Relaxed crystal structures

LaCuOSe (P4/nmm), relaxed in r2SCAN:
{"group": "P4/nmm", "origin": 2, "cell": {"a": 4.057, "c": 8.815}, "sites": [["La", "2c", 0.25, 0.25, 0.3596], ["Cu", "2a", 0.75, 0.25, 0], ["O", "2b", 0.75, 0.25, 0.5], ["Se", "2c", 0.25, 0.25, 0.8331]]}

Cs3LaI6 (P42/m), relaxed in r2SCAN:
{"group": "P4_2/m", "cell": {"a": 10.718, "c": 8.833}, "sites": [["Cs", "2a", 0, 0, 0], ["Cs", "4j", 0.4118, 0.232, 0], ["La", "2c", 0, 0.5, 0], ["I", "4j", 0.2863, 0.571, 0], ["I", "8k", 0.0619, 0.2982, 0.2529]]}

La2Mg2GeO7 (P-421m), relaxed in r2SCAN:
{"group": "P-42_1m", "cell": {"a": 7.98, "c": 5.407}, "sites": [["La", "4e", 0.1576, 0.6576, 0.4927], ["Mg", "4e", 0.3571, 0.8571, 0.0234], ["Ge", "2a", 0, 0, 0], ["O", "2c", 0, 0.5, 0.794], ["O", "4e", 0.3607, 0.8607, 0.6684], ["O", "8f", 0.0972, 0.1467, 0.8064]]}

Na2La2Ti3O10 (I4/mmm), relaxed in r2SCAN:
{"group": "I4/mmm", "cell": {"a": 3.843, "c": 28.59}, "sites": [["Na", "4e", 0, 0, 0.2886], ["La", "4e", 0, 0, 0.4246], ["Ti", "2a", 0, 0, 0], ["Ti", "4e", 0, 0, 0.1485], ["O", "4c", 0, 0.5, 0], ["O", "4e", 0, 0, 0.0674], ["O", "4e", 0, 0, 0.2092], ["O", "8g", 0, 0.5, 0.134]]}
